Relaxed structures: P63/mmc BaAgP(0001) on Pnma GeSe(100)

2 cells of BaAgP(0001) on 2 of GeSe(100), with [11-20] along [001]; the film is strained by +1.9% and −2.5% in the plane and +0.4% along its normal. The learned potential PET-MAD placed the film on the substrate, for up to three pairs of terminations. DFT then relaxed up to 6 Å on each side of the interface, with the rest of the substrate held and the rest of the film rigid, and the same atoms of each slab alone.

The strained slab of P63/mmc BaAgP(0001) alone (10 Ag, 10 Ba and 10 P atoms), relaxed in r2SCAN+rVV10:
30
Lattice="0 4.5711 0 -7.5709 0 0 0 0 34.56" pbc="T T F"
Ba -2.859 2.802 6.53
P -4.234 0.513 8.202
Ag -5.624 2.799 8.192
Ag -1.603 0.515 8.46
P -0.494 2.802 8.623
Ba -6.712 0.516 10.591
Ba -3.024 2.799 10.624
Ag -4.239 0.516 12.832
P -1.702 0.517 12.832
P -5.487 2.802 12.832
Ag -0.453 2.802 12.832
Ba -6.761 0.517 15.057
Ba -2.975 2.802 15.057
P -4.249 0.516 17.281
Ag -1.714 0.516 17.281
Ag -5.5 2.801 17.281
P -0.464 2.802 17.281
Ba -6.761 0.516 19.506
Ba -2.976 2.802 19.506
Ag -4.239 0.516 21.73
P -1.702 0.517 21.73
P -5.487 2.802 21.73
Ag -0.453 2.802 21.73
Ba -6.811 0.515 23.941
Ba -2.928 2.8 23.969
P -4.282 0.516 25.941
Ag -5.384 2.801 26.108
Ag -1.837 0.508 26.366
P -0.449 2.798 26.353
Ba -6.651 0.515 28.03
